Relaxed structures from a DFT study of one Xe atom in amorphous SiO2 with one OH group to six Si (modelled as Si36O75H6)

They can include metastable forms, forms that only their symmetry keeps from distorting, and reference structures, such as a clean host or a free molecule. Many lattices were held, and may come from another functional. Learned potentials proposed many of the starting structures, and made any amorphous part.

A cell of the film with one added Xe (6 H, 75 O, 36 Si and 1 Xe atoms), relaxed in r2SCAN+rVV10:
118
Lattice="11.6697 0.0801 -0.1627 0.0801 11.7104 -0.3259 -0.1618 -0.3244 12.2447" pbc="T T T"
O 9.544 11.68 -0.374
H 10.924 6.817 -0.327
O 7.984 6.939 -0.216
O 1.964 2.791 -0.065
Si 1.963 4.391 0.127
O 1.498 8.661 0.209
Si 1.704 1.242 0.275
O 0.141 0.968 0.427
Si 5.394 2.542 0.454
O 9.629 2.534 0.522
O 4.907 1.009 0.716
O 6.985 2.651 0.67
Si 10.302 1.07 0.806
Si 8.287 7.095 1.355
O 4.616 3.485 1.497
O 2.449 0.784 1.642
O 2.252 4.734 1.677
O 9.7 6.336 1.665
Si 1.24 8.657 1.808
O 4.368 10.612 1.839
Si 4.008 0.464 1.969
O 8.47 8.604 1.958
O 7.041 6.406 2.15
O 0.533 7.228 2.165
O 0.254 9.882 2.178
O 10.279 0.808 2.396
Si 3.679 4.458 2.385
O 4.456 5.841 2.53
O 2.65 8.797 2.588
Si 10.881 6.732 2.724
O 5.259 8.308 2.654
Si 5.682 6.777 2.946
Si 4.11 9.409 2.89
H 0.406 10.467 2.934
O 4.394 1.234 3.315
Si 8.992 8.82 3.495
O 11.208 5.402 3.563
O 10.303 7.889 3.711
O 3.385 3.696 3.768
Si 10.692 1.274 3.88
O 11.064 2.844 3.902
O 9.286 10.342 3.893
Si 3.857 2.29 4.4
O 4.215 9.953 4.421
O 0.363 0.354 4.496
O 5.931 6.549 4.534
O 7.861 8.301 4.512
Si 10.7 4.264 4.568
O 7.04 -0.053 4.928
O 9.502 1.033 4.95
O 9.103 4.347 4.911
Si 8.671 11.427 4.941
Xe 2.29 6.808 5.095
O 2.596 1.672 5.179
O 5.133 2.555 5.326
Si 6.995 7.352 5.456
H 6.332 0.069 5.575
Si 1.46 0.649 5.669
O 2.225 10.956 5.783
Si 3.765 10.433 5.896
O 11.467 4.447 5.991
O 7.895 6.28 6.245
Si 8.307 4.728 6.281
O 6.268 8.301 6.509
O 8.873 10.974 6.492
O 7.044 3.789 6.563
O 4.612 -0.018 6.726
Si 5.512 3.318 6.681
O 4.497 4.576 6.836
O 0.72 1.365 6.899
O 3.938 9.275 7.013
O 9.331 4.582 7.541
Si 10.955 4.591 7.521
Si 5.147 8.383 7.652
O 11.113 10.26 7.679
Si 9.814 11.23 7.78
O 5.362 2.235 7.878
O 1.094 8.079 7.975
O 10.183 1.081 8.081
Si 3.97 5.462 8.084
O 2.363 5.651 8.128
O 4.607 6.931 8.062
Si 4.781 0.762 8.169
O 11.458 5.94 8.22
Si -0.031 1.682 8.285
O 11.496 3.345 8.386
Si 1.191 6.614 8.677
Si 0.628 9.466 8.681
O 1.912 10.445 8.738
O 3.357 0.852 8.938
O 5.846 9.039 8.94
H 8.165 5.576 9.047
O 5.809 -0.057 9.091
O 9.081 10.966 9.184
O 4.426 4.579 9.34
O 0.818 1.119 9.523
O 7.352 5.772 9.534
Si 2.119 0.173 9.719
Si 5.832 10.394 9.807
O 0.13 9.164 10.198
O 1.359 6.869 10.265
O 4.461 10.315 10.64
O 8.014 1.395 10.757
O 7.105 10.602 10.782
Si 8.348 -0.207 10.885
Si 4.483 4.298 10.904
Si 7.263 5.406 11.103
O 4.827 2.723 11.204
H -0.067 4.324 11.179
Si 0.459 7.897 11.169
O 2.235 0.076 11.326
H 4.32 10.986 11.323
O 8.12 4.036 11.378
O 10.709 7.33 11.432
O 3.043 4.675 11.525
O 5.702 5.179 11.517
Si 8.109 2.523 11.935
O 0.356 4.682 11.971

A cell of the film with one added Xe (6 H, 75 O, 36 Si and 1 Xe atoms), relaxed in r2SCAN+rVV10:
118
Lattice="11.6697 0.0801 -0.1627 0.0801 11.7104 -0.3259 -0.1618 -0.3244 12.2447" pbc="T T T"
O 7.98 6.925 -0.268
O 9.534 11.642 -0.349
O 1.949 2.822 -0.066
Si 8.187 2.802 -0.141
Si 1.862 4.414 0.18
O 1.706 8.474 0.185
O 0.081 1.023 0.347
Si 1.652 1.285 0.265
Si 5.285 2.545 0.509
O 4.769 1.012 0.732
O 9.523 2.463 0.707
Si 10.29 1.029 0.836
O 6.87 2.576 0.78
Si 8.246 7.066 1.332
O 4.542 3.49 1.568
O 2.325 0.821 1.672
O 9.64 6.296 1.675
O 2.148 4.674 1.76
Si 1.299 8.551 1.766
O 8.445 8.575 1.939
O 0.323 9.827 1.95
O 4.198 10.615 1.86
Si 3.878 0.477 1.995
O 6.957 6.398 2.079
O 0.532 7.163 2.119
O 10.384 0.674 2.405
Si 3.594 4.469 2.439
O 4.345 5.88 2.523
O 5.232 8.336 2.591
Si 10.869 6.695 2.677
O 2.615 8.697 2.705
H 0.392 10.413 2.715
Si 5.607 6.792 2.89
Si 4.061 9.395 2.913
O 4.312 1.244 3.33
O 11.23 5.377 3.516
Si 8.989 8.783 3.475
O 10.325 7.88 3.655
O 11.126 2.794 3.825
Si 10.771 1.221 3.868
O 3.372 3.737 3.857
O 9.28 10.299 3.902
Si 3.849 2.31 4.441
O 4.241 9.937 4.437
O 0.439 0.321 4.506
Si 10.758 4.209 4.501
O 5.852 6.582 4.48
O 7.877 8.228 4.492
O 9.569 0.998 4.928
O 9.162 4.264 4.854
Si 8.72 11.415 4.948
O 7.086 -0.046 4.962
O 2.632 1.676 5.272
O 5.16 2.546 5.329
Si 6.971 7.289 5.409
H 6.392 0.074 5.624
Si 1.5 0.621 5.705
O 2.26 10.926 5.815
O 11.537 4.398 5.912
Si 3.79 10.388 5.924
O 7.834 6.147 6.129
Si 8.368 4.64 6.22
O 6.313 8.234 6.516
O 8.944 10.997 6.509
O 7.163 3.639 6.553
Si 5.601 3.282 6.683
O 4.636 -0.085 6.81
O 0.729 1.312 6.921
O 4.68 4.601 6.876
O 3.947 9.165 6.974
Si 11.045 4.597 7.441
O 9.415 4.588 7.47
Si 5.186 8.352 7.654
O 2.453 5.8 7.818
O 11.182 10.405 7.763
Si 9.851 11.336 7.804
O 5.398 2.22 7.884
O 1.103 8.174 7.875
O 10.178 1.194 8.078
Si 4.024 5.474 8.067
O 11.562 5.976 8.062
Si 4.791 0.77 8.213
O 4.738 6.906 8.176
Si 0.001 1.721 8.293
O -0.06 3.309 8.495
Si 1.278 6.677 8.492
Xe 9.004 7.955 8.666
Si 0.711 9.536 8.666
O 2.011 10.488 8.731
O 5.847 9.101 8.907
O 3.372 0.926 8.975
H 8.097 5.113 9.109
O 5.81 -0.004 9.181
O 9.097 11.107 9.201
O 4.208 4.58 9.384
O 0.813 1.123 9.538
O 7.298 5.437 9.553
Si 2.14 0.221 9.742
Si 5.832 10.408 9.839
O 1.508 6.869 10.093
O 0.302 9.169 10.207
O 4.476 10.3 10.692
O 7.136 10.556 10.783
Si 8.336 -0.184 10.923
O 7.954 1.405 10.875
Si 4.369 4.34 10.956
H 10.162 7.305 10.983
Si 0.685 7.861 11.096
Si 7.192 5.322 11.163
O 2.227 0.099 11.35
O 4.755 2.773 11.266
H 4.324 10.973 11.371
O 5.611 5.228 11.525
O 10.99 7.213 11.475
O 8.031 4.005 11.612
O 2.979 4.745 11.656
H 11.542 5.541 11.813
O 0.26 4.567 11.943

A cell of the film with one added Xe (6 H, 75 O, 36 Si and 1 Xe atoms), relaxed in r2SCAN+rVV10:
118
Lattice="11.6697 0.0801 -0.1627 0.0801 11.7104 -0.3259 -0.1618 -0.3244 12.2447" pbc="T T T"
O 9.538 11.642 -0.342
O 7.948 6.857 -0.146
O 1.938 2.78 0.012
Si 1.962 4.386 0.067
O 1.398 8.646 0.205
Si 1.683 1.224 0.309
Si 5.372 2.527 0.43
O 0.123 0.938 0.453
O 9.613 2.494 0.589
O 6.967 2.635 0.601
O 4.894 0.998 0.754
Si 10.291 1.031 0.847
O 4.619 3.522 1.448
Si 8.252 7.037 1.423
O 2.28 4.845 1.579
O 2.429 0.744 1.668
O 9.662 6.281 1.757
Si 1.211 8.62 1.814
O 4.336 10.563 1.852
Si 3.986 0.42 1.99
O 8.443 8.56 1.993
O 7 6.369 2.224
O 0.496 7.202 2.171
O 0.277 9.876 2.21
Si 3.648 4.461 2.349
O 10.275 0.762 2.434
O 2.637 8.69 2.587
O 4.43 5.808 2.681
Si 10.868 6.716 2.772
O 5.25 8.285 2.787
Si 4.067 9.366 2.912
H 0.42 10.427 2.993
Si 5.665 6.747 3.055
O 4.376 1.187 3.335
Si 8.982 8.81 3.521
O 11.264 5.425 3.64
O 3.239 3.614 3.652
O 10.306 7.898 3.738
Si 10.683 1.276 3.902
O 11.024 2.854 3.889
O 9.262 10.339 3.907
Si 3.822 2.29 4.363
O 4.102 9.966 4.417
O 0.368 0.385 4.522
Si 10.714 4.265 4.599
O 5.949 6.526 4.637
O 7.87 8.287 4.553
O 9.119 4.409 4.934
O 7.036 -0.035 4.985
O 9.497 1.031 4.973
Si 8.669 11.425 4.969
O 2.624 1.671 5.234
O 5.122 2.682 5.21
Si 7.015 7.362 5.527
H 6.318 -0.017 5.633
Si 1.448 0.683 5.707
Si 3.709 10.44 5.901
O 2.176 10.984 5.856
O 11.483 4.377 6.027
Si 8.324 4.753 6.313
O 7.923 6.312 6.339
O 7.048 3.816 6.536
O 6.284 8.348 6.546
O 8.901 10.973 6.516
Si 5.501 3.39 6.594
O 4.599 -0.029 6.689
O 4.518 4.669 6.765
O 0.7 1.435 6.906
O 3.895 9.247 6.977
Si 10.969 4.573 7.549
O 9.345 4.558 7.567
Si 5.127 8.422 7.654
O 11.179 10.315 7.654
O 5.288 2.293 7.764
Si 9.856 11.245 7.789
O 1.1 8.1 7.923
Si 3.99 5.499 8.047
O 2.385 5.713 8.029
Si 4.789 0.805 8.097
O 10.196 1.104 8.119
O 4.645 6.961 8.1
O 11.475 5.949 8.19
Si -0.012 1.699 8.322
O 11.514 3.36 8.464
Si 1.204 6.638 8.624
Si 0.656 9.476 8.667
O 1.965 10.413 8.791
O 5.93 0.047 8.947
O 3.39 0.843 8.915
O 5.77 9.155 8.926
H 8.209 5.66 9.085
O 9.158 10.936 9.203
O 4.438 4.563 9.273
O 0.868 1.099 9.513
O 7.379 5.769 9.57
Si 2.176 0.158 9.741
Si 5.867 10.551 9.712
O 1.363 6.881 10.22
O 0.098 9.141 10.16
O 4.482 10.708 10.505
O 8.105 1.389 10.74
O 7.116 10.65 10.727
Si 4.487 4.193 10.822
Si 8.402 -0.216 10.882
H -0.024 4.308 11.054
Si 7.299 5.333 11.12
Si 0.418 7.871 11.129
O 4.764 2.607 11.155
H 4.478 11.296 11.279
O 2.216 0.089 11.351
O 8.222 4.008 11.379
O 3.036 4.585 11.406
O 10.677 7.257 11.35
O 5.757 4.96 11.48
Xe 4.371 7.782 11.721
H 10.755 6.417 11.829
Si 8.143 2.499 11.935
O 0.36 4.659 11.87

A cell of the film with one added Xe (6 H, 75 O, 36 Si and 1 Xe atoms), relaxed in r2SCAN+rVV10:
118
Lattice="11.6697 0.0801 -0.1627 0.0801 11.7104 -0.3259 -0.1618 -0.3244 12.2447" pbc="T T T"
O 9.514 11.666 -0.351
O 8.006 6.811 -0.141
O 1.955 2.781 -0.018
Si 1.925 4.375 0.198
O 1.641 8.575 0.191
Si 1.657 1.231 0.295
Si 5.263 2.522 0.343
O 6.863 2.513 0.317
O 0.08 1.025 0.406
O 9.537 2.539 0.449
O 4.772 1.012 0.717
Si 10.246 1.097 0.8
Si 8.319 6.998 1.427
O 4.644 3.513 1.454
O 2.354 0.76 1.685
O 2.269 4.684 1.747
O 9.728 6.246 1.777
Si 1.316 8.593 1.783
O 4.294 10.598 1.847
Si 3.918 0.452 1.997
O 8.506 8.52 1.999
O 0.584 7.179 2.137
O 0.353 9.864 2.066
O 7.043 6.367 2.218
O 10.255 0.885 2.4
Si 3.727 4.456 2.406
O 4.456 5.866 2.567
O 5.298 8.329 2.696
O 2.675 8.698 2.667
Si 10.96 6.708 2.758
Si 4.11 9.397 2.922
H 0.428 10.402 2.866
Si 5.69 6.788 2.998
O 4.323 1.211 3.346
Xe 7.41 2.898 3.255
Si 9.05 8.755 3.525
O 11.348 5.435 3.662
O 10.426 7.918 3.703
O 3.503 3.715 3.812
Si 10.664 1.313 3.904
O 9.273 10.295 3.899
O 10.953 2.899 3.98
O 4.208 9.989 4.433
O 0.362 0.424 4.48
Si 3.861 2.284 4.454
O 5.919 6.583 4.593
O 8.002 8.147 4.578
Si 10.747 4.341 4.671
O 7.124 11.577 4.662
O 9.511 0.971 4.987
O 9.181 4.626 5.04
Si 8.684 11.364 4.973
O 2.561 1.742 5.225
O 5.125 2.458 5.418
Si 6.992 7.361 5.528
H 6.355 0.024 5.648
Si 1.433 0.692 5.683
O 2.21 10.997 5.774
Si 3.742 10.462 5.906
O 11.523 4.417 6.091
Si 8.316 4.787 6.412
O 7.731 6.286 6.474
O 6.283 8.444 6.468
O 8.905 10.897 6.515
O 7.121 3.721 6.576
Si 5.574 3.281 6.719
O 4.59 -0.007 6.782
O 4.595 4.564 6.833
O 0.668 1.362 6.922
O 3.899 9.268 6.987
O 9.358 4.623 7.643
Si 10.981 4.584 7.613
Si 5.148 8.428 7.612
O 11.185 10.278 7.674
Si 9.845 11.178 7.797
O 2.395 5.737 7.867
O 1.106 8.097 7.888
O 5.393 2.244 7.952
Si 3.99 5.5 8
O 4.684 6.939 7.964
O 10.147 1.046 8.126
Si 4.769 0.781 8.22
Si -0.067 1.658 8.324
O 11.521 5.937 8.27
O 11.476 3.311 8.46
Si 1.26 6.635 8.581
Si 0.697 9.465 8.658
O 1.985 10.438 8.735
O 5.806 9.056 8.934
O 3.347 0.891 8.988
O 5.789 -0.046 9.141
H 8.058 6.061 9.135
O 9.144 10.816 9.199
O 4.282 4.683 9.346
O 0.789 1.062 9.541
O 7.217 5.892 9.578
Si 2.119 0.167 9.747
Si 5.819 10.389 9.832
O 1.552 6.893 10.159
O 0.24 9.139 10.186
Si 8.467 11.433 10.528
O 8.132 1.322 10.587
O 4.47 10.309 10.699
O 7.119 10.576 10.774
Si 4.355 4.338 10.895
O 4.587 2.732 11.14
Si 7.202 5.379 11.107
Si 0.622 7.854 11.116
O 8.065 3.989 11.228
O 2.199 0.059 11.358
O 10.897 7.222 11.359
H 4.361 10.966 11.401
O 5.645 5.113 11.519
O 2.941 4.742 11.572
Si 8.067 2.464 11.744
H 11.023 6.321 11.707
H 11.236 4.043 11.9
O 0.286 4.611 12.052

A cell of the film with one added Xe (6 H, 75 O, 36 Si and 1 Xe atoms), relaxed in r2SCAN+rVV10:
118
Lattice="11.6697 0.0801 -0.1627 0.0801 11.7104 -0.3259 -0.1618 -0.3244 12.2447" pbc="T T T"
O 9.576 11.568 -0.331
O 11.659 1.318 -0.055
O 2 2.926 0.04
Si 1.588 1.379 0.147
Si 8.077 2.775 0.111
Si 1.958 4.532 0.127
O 1.629 7.999 0.063
O 7.728 6.929 0.159
Si 5.195 2.596 0.68
Si 10.319 1.01 0.787
O 4.651 1.069 0.876
O 9.433 2.377 0.912
O 6.761 2.64 1.05
O 0.369 9.917 1.218
O 2.129 0.762 1.546
Si 1.112 8.523 1.515
O 4.411 3.579 1.678
O 2.15 4.989 1.667
Si 8.016 7.025 1.731
H 11.671 10.592 1.724
O 4.002 10.545 1.751
Si 3.644 0.41 1.988
O 9.404 6.224 1.998
O 0.104 7.39 2.059
O 10.675 0.507 2.291
O 8.262 8.537 2.313
O 4.871 8.159 2.378
O 6.755 6.336 2.503
Si 3.387 4.468 2.564
O 2.315 8.697 2.591
Si 10.708 6.736 2.826
Si 3.801 9.304 2.77
O 4.214 5.705 3.144
Si 5.355 6.828 3.155
O 3.904 1.052 3.431
O 11.345 2.764 3.439
O 11.404 5.43 3.444
Si 11.051 1.195 3.712
O 2.804 3.501 3.722
Si 8.935 8.852 3.777
O 10.169 7.8 3.946
O 9.438 10.36 4.013
Si 10.908 4.109 4.213
O 4.08 9.77 4.299
O 0.716 0.358 4.422
Si 3.587 2.272 4.429
O 9.287 4.141 4.414
O 5.582 7.19 4.713
O 9.852 1.089 4.798
O 5.003 2.812 4.937
O 7.797 8.654 4.903
O 7.352 0.323 5.027
Si 8.958 11.598 4.978
O 7.853 6.123 5.409
H 6.601 -0.064 5.499
Si 6.953 7.436 5.527
O 2.698 1.695 5.64
Si 8.402 4.645 5.679
Si 1.564 0.549 5.797
O -0.034 4.052 5.824
Si 3.846 10.215 5.833
O 2.344 10.857 5.893
O 7.168 3.663 5.987
Si 5.638 3.29 6.33
O 4.896 11.4 6.265
O 9.168 11.288 6.558
O 4.831 4.616 6.818
O 0.528 1.117 6.88
O 9.431 4.767 6.921
O 4.119 8.98 6.855
O 6.563 7.862 7.013
Si 11.023 4.593 7.085
O 5.471 2.077 7.4
O 11.587 6.005 7.596
O 2.474 5.643 7.679
Si 5.199 8.193 7.807
Si 4.983 0.635 7.93
O 1.311 8.162 7.853
O 11.036 10.072 7.873
Si 4.034 5.335 8.026
Si 9.936 11.257 7.981
O 11.395 3.416 8.128
Si 0.116 1.772 8.296
Si 1.296 6.585 8.28
O 4.621 6.797 8.36
O 10.549 0.967 8.635
Si 0.753 9.46 8.679
O 1.824 10.667 8.667
O 3.606 0.746 8.762
Xe 8.073 2.893 8.826
O 6.021 -0.089 8.946
O 5.631 9.063 9.072
O 1.327 1.63 9.328
O 4.187 4.313 9.268
O 8.967 11.059 9.252
Si 2.291 0.347 9.607
Si 5.824 10.484 9.781
O 7.91 5.895 9.939
O 1.324 6.556 9.904
H 8.613 6.559 9.979
O 0.48 9.003 10.207
O 4.448 10.727 10.572
Si 8.356 11.452 10.698
O 7.062 10.495 10.824
Si 4.432 4.263 10.856
H 0.096 4.508 10.967
Si 0.58 7.568 10.954
O 10.709 7.193 11.094
O 2.199 0.267 11.218
O 7.775 1.288 11.216
O 5.692 5.196 11.238
Si 7.293 5.402 11.348
H 4.446 11.338 11.327
O 4.773 2.749 11.386
O 3.071 4.778 11.553
H 10.648 6.456 11.721
O 7.968 3.988 11.843
O 0.353 4.747 11.869

A cell of the film (6 H, 75 O and 36 Si atoms), relaxed in r2SCAN+rVV10:
117
Lattice="11.6697 0.0801 -0.1627 0.0801 11.7104 -0.3259 -0.1618 -0.3244 12.2447" pbc="T T T"
O 9.517 11.693 -0.388
O 7.969 6.915 -0.203
O 1.969 2.793 -0.02
Si 1.936 4.386 0.2
O 1.645 8.558 0.173
Si 1.684 1.238 0.269
O 0.11 1.003 0.364
Si 5.344 2.572 0.475
O 9.604 2.557 0.475
O 4.836 1.043 0.737
O 6.945 2.632 0.651
Si 10.282 1.088 0.772
Si 8.278 7.071 1.368
O 2.385 0.757 1.649
O 4.638 3.525 1.559
O 9.696 6.322 1.688
O 2.244 4.696 1.756
Si 1.311 8.608 1.764
O 4.311 10.613 1.845
Si 3.948 0.466 1.984
O 8.455 8.586 1.961
O 0.353 9.887 2.026
O 0.561 7.21 2.137
O 7.025 6.388 2.165
O 10.295 0.835 2.364
Si 3.683 4.476 2.454
O 4.418 5.885 2.591
O 5.289 8.336 2.636
Si 10.905 6.748 2.707
O 2.667 8.722 2.651
H 0.437 10.436 2.818
Si 4.112 9.402 2.902
Si 5.676 6.802 2.963
O 4.322 1.234 3.334
Si 9.007 8.824 3.484
O 11.252 5.442 3.576
O 10.354 7.939 3.667
O 3.421 3.726 3.85
Si 10.711 1.299 3.851
O 11.064 2.875 3.862
O 9.28 10.355 3.864
Si 3.852 2.292 4.447
O 4.235 9.953 4.428
O 0.386 0.387 4.466
O 7.924 8.274 4.533
Si 10.726 4.289 4.556
O 5.916 6.61 4.556
O 7.055 -0.038 4.913
O 9.522 1.047 4.919
O 9.128 4.39 4.898
Si 8.688 11.445 4.92
O 2.592 1.702 5.25
O 5.16 2.495 5.348
Si 7.012 7.369 5.477
H 6.357 0.123 5.561
Si 1.455 0.647 5.676
O 2.229 10.949 5.761
Si 3.764 10.419 5.902
O 11.497 4.439 5.975
Si 8.331 4.724 6.279
O 7.858 6.259 6.272
O 7.101 3.733 6.546
O 6.321 8.352 6.528
O 8.898 10.997 6.471
Si 5.566 3.28 6.687
O 4.601 -0.04 6.77
O 4.571 4.55 6.836
O 0.675 1.308 6.909
O 3.933 9.224 6.984
O 9.363 4.598 7.529
Si 10.988 4.603 7.505
Si 5.166 8.378 7.645
O 11.11 10.302 7.717
Si 9.799 11.253 7.788
O 5.405 2.217 7.901
O 2.385 5.755 7.859
O 1.082 8.134 7.884
Si 3.971 5.469 8.021
O 4.688 6.901 8.037
O 10.149 1.109 8.124
Si 4.775 0.764 8.197
O 11.498 5.967 8.165
Si -0.051 1.688 8.294
O 11.524 3.353 8.36
Si 1.234 6.656 8.547
Si 0.657 9.496 8.657
O 1.938 10.484 8.697
O 3.348 0.909 8.951
O 5.812 9.039 8.956
O 5.769 -0.06 9.149
H 8.158 5.66 9.055
O 9.031 10.957 9.169
O 4.239 4.602 9.346
O 0.797 1.129 9.535
O 7.321 5.795 9.523
Si 2.111 0.204 9.712
Si 5.797 10.377 9.845
O 1.5 6.879 10.134
O 0.242 9.159 10.194
O 7.967 1.383 10.738
O 4.434 10.275 10.688
O 7.083 10.581 10.806
Si 8.31 -0.216 10.876
Si 4.392 4.348 10.912
Si 7.216 5.418 11.088
Si 0.606 7.857 11.106
O 4.747 2.779 11.241
O 2.231 0.087 11.32
H 4.26 10.962 11.344
O 8.048 4.03 11.355
O 10.872 7.25 11.36
O 5.641 5.227 11.464
O 2.98 4.734 11.602
H 10.983 6.352 11.717
Si 8.055 2.517 11.907
H 11.252 4.065 11.9
O 0.306 4.627 12.027

A cell of the film with one added Xe (6 H, 75 O, 36 Si and 1 Xe atoms), relaxed in r2SCAN+rVV10:
118
Lattice="12.0737 -0.1073 0.0112 -0.1102 12.2191 0.2477 0.0128 0.2441 11.6212" pbc="T T T"
Si 4.078 4.459 0.233
Si 12 3.474 0.328
O 5.648 4.133 0.255
O 10.545 4.15 0.253
O 5.137 8.582 0.61
O 11.832 1.926 0.706
O 7.673 2.507 0.675
Si 11.21 7.575 0.661
O 2.61 9.253 0.777
O 5.71 0.727 0.936
Si 7.316 0.945 0.897
Si 7.131 4.013 0.869
O 7.737 8.403 0.921
O 10.34 8.804 1.246
O 0.822 4.334 1.466
O 10.356 -0.056 1.632
Si 4.013 9.201 1.576
O 3.469 4.273 1.718
O 3.235 0.674 1.829
H 0.078 5.959 1.83
O 11.787 6.75 1.941
Si 4.711 0.036 2.005
Si 11.443 1.062 2.016
Si 8.887 8.767 1.959
O 4.515 10.67 2.025
O 7.937 0.518 2.36
O 7.12 4.469 2.413
O 0.684 0.39 2.494
Si 2.072 4.069 2.505
O 8.528 10.22 2.54
Si 2.107 0.979 2.944
O 3.791 8.281 2.881
Si 9.048 11.7 2.858
O 1.977 2.585 3.113
O 8.905 7.659 3.138
H 0.738 7.81 3.081
O 10.862 2.054 3.164
O 5.265 0.378 3.478
O 1.924 5.148 3.67
O 1.203 8.441 3.664
Si 7.306 3.939 3.928
O 8.819 3.422 4.106
Si 2.737 8.32 4.125
O 6.271 2.733 4.161
O 2.472 0.28 4.339
O 9.624 11.688 4.38
Si 10.261 2.806 4.456
Si 5.693 1.345 4.695
Si 9.483 7.651 4.651
O 10.679 6.584 4.78
O 11.252 4.018 4.864
O 6.991 5.128 4.957
O 10.038 9.132 4.989
O 3.046 9.636 5.01
O 3.027 7.023 5.056
Si 2.257 5.616 5.199
Si 9.547 10.559 5.54
O 6.805 0.583 5.604
O 4.365 1.614 5.587
O 10.121 1.815 5.731
Si 11.352 5.421 5.673
O 8.293 7.295 5.676
O 5.478 10.465 5.658
Si 3.067 0.663 5.787
O 3.206 4.565 5.959
O 0.832 5.817 5.952
O 8.017 10.495 6.031
Si 7.253 6.16 6.169
Si 3.986 10.122 6.209
Si 6.66 11.279 6.393
O 1.919 1.491 6.546
O 5.858 6.848 6.588
H 2.902 4.048 6.716
O 3.407 11.524 6.798
O 10.452 10.892 6.851
O 10.572 5.348 7.087
H 0.323 10.418 7.1
Si 10.191 1.932 7.346
O 4.196 8.941 7.292
O 7.932 5.385 7.429
Si 5.32 7.855 7.737
O 1.048 10.492 7.737
O 11.746 2.153 7.754
Si 1.219 1.856 7.946
O 9.316 3.181 7.863
O 9.575 0.597 8.028
Si 9.337 4.795 7.971
O 6.489 11.243 8.022
O 6.657 8.654 8.218
Si 9.936 11.266 8.372
O 2.056 3.129 8.511
Xe 5.864 2.559 8.688
O 1.322 0.586 8.925
O 4.588 6.961 8.858
Si 7.153 10.034 8.894
O 8.759 10.273 8.857
Si 0.725 11.255 9.13
O 2.348 5.643 9.276
O 11.185 11.107 9.37
O 9.57 5.212 9.505
Si 2.093 4.126 9.779
Si 3.362 6.78 9.872
O 2.617 8.181 10.092
O 1.514 10.557 10.329
O 0.654 4.001 10.51
O 6.711 9.998 10.467
O 6.652 7.355 10.598
O 3.274 3.727 10.829
H 7.089 6.579 10.987
Si 9.625 5.453 11.085
Si 1.786 9.162 11.067
O 7.982 0.315 11.328
O 3.854 6.216 11.322
H 7.402 11.744 11.261
O 10.222 6.92 11.369
O 0.369 8.46 11.382
Si 6.558 8.696 11.475
O 8.114 5.283 11.673

A cell of the film with one added Xe (6 H, 75 O, 36 Si and 1 Xe atoms), relaxed in r2SCAN+rVV10:
118
Lattice="12.0737 -0.1073 0.0112 -0.1102 12.2191 0.2477 0.0128 0.2441 11.6212" pbc="T T T"
O 5.67 4.133 0.187
O 10.549 4.101 0.225
Si 4.095 4.445 0.175
Si 12.009 3.438 0.323
O 5.128 8.589 0.601
O 11.849 1.887 0.694
O 7.687 2.513 0.693
Si 11.227 7.553 0.703
Si 7.136 4.019 0.849
O 2.64 9.39 0.778
Si 7.326 0.95 0.916
O 7.72 8.36 0.943
O 5.718 0.751 0.99
O 10.318 8.756 1.28
O 0.815 4.305 1.468
O 3.47 4.188 1.643
Si 4.031 9.232 1.585
O 10.266 12.094 1.845
O 3.239 0.625 1.867
H 0.072 5.923 1.868
Si 11.446 1.008 1.992
O 11.779 6.713 1.983
Si 8.863 8.731 1.986
Si 4.733 0.034 2.054
O 4.595 10.664 2.079
O 7.97 0.507 2.362
O 7.061 4.482 2.391
O 0.688 0.363 2.507
Si 2.091 4.037 2.474
O 8.514 10.196 2.547
Si 9.068 11.669 2.845
O 3.762 8.278 2.859
Si 2.106 0.957 2.968
O 10.81 1.979 3.126
O 1.979 2.567 3.109
H 0.717 7.826 3.109
O 8.866 7.635 3.176
O 5.262 0.393 3.531
O 1.994 5.143 3.619
O 1.187 8.48 3.662
Si 7.29 3.957 3.905
O 8.807 3.437 4.026
Si 2.723 8.336 4.117
O 6.267 2.751 4.191
O 2.455 0.292 4.382
Si 10.234 2.791 4.389
O 9.666 11.663 4.359
Si 5.682 1.371 4.742
O 11.272 3.992 4.698
Si 9.469 7.634 4.68
O 10.656 6.556 4.795
O 7.011 5.149 4.942
O 10.04 9.113 4.992
O 3.074 9.649 4.992
O 2.983 7.037 5.054
Si 2.259 5.601 5.164
Si 9.575 10.552 5.534
O 4.35 1.651 5.625
Si 11.335 5.337 5.6
O 6.786 0.601 5.654
O 10.064 1.873 5.712
O 8.297 7.297 5.732
O 5.53 10.438 5.653
Si 3.071 0.666 5.825
O 3.215 4.574 5.945
O 0.812 5.736 5.893
O 8.049 10.529 6.037
Si 7.25 6.15 6.184
Si 4.027 10.121 6.189
Si 6.68 11.285 6.407
O 1.923 1.461 6.616
O 5.849 6.824 6.607
H 2.889 4.051 6.69
O 10.485 10.881 6.843
O 3.485 11.529 6.788
O 10.527 5.115 6.983
H 0.324 10.676 7.098
Si 10.135 1.918 7.332
O 4.202 8.935 7.274
O 7.913 5.348 7.438
O 11.698 2.138 7.724
Si 5.316 7.848 7.743
O 1.072 10.863 7.686
O 9.225 3.104 7.939
O 9.524 0.561 7.966
Si 1.183 1.91 7.968
Si 9.305 4.718 7.964
O 6.507 11.225 8.035
Xe 11.633 7.847 8.244
O 6.659 8.637 8.224
O 1.994 3.242 8.43
Si 9.935 11.255 8.355
O 8.781 10.238 8.846
O 4.564 6.982 8.873
Si 7.172 10.012 8.899
O 1.287 0.737 9.074
Si 0.711 11.401 9.17
O 2.294 5.722 9.304
O 11.172 11.181 9.38
O 9.602 5.206 9.474
Si 2.084 4.177 9.742
Si 3.347 6.824 9.903
O 2.633 8.237 10.149
O 1.477 10.588 10.31
O 0.678 3.983 10.516
O 6.74 9.978 10.475
O 6.639 7.336 10.608
O 3.323 3.751 10.71
H 7.107 6.572 10.985
Si 9.656 5.431 11.064
Si 1.79 9.232 11.103
O 7.96 0.328 11.327
O 3.846 6.222 11.334
H 7.388 11.75 11.27
O 10.289 6.884 11.366
O 0.407 8.503 11.496
Si 6.556 8.679 11.482
O 8.143 5.279 11.661
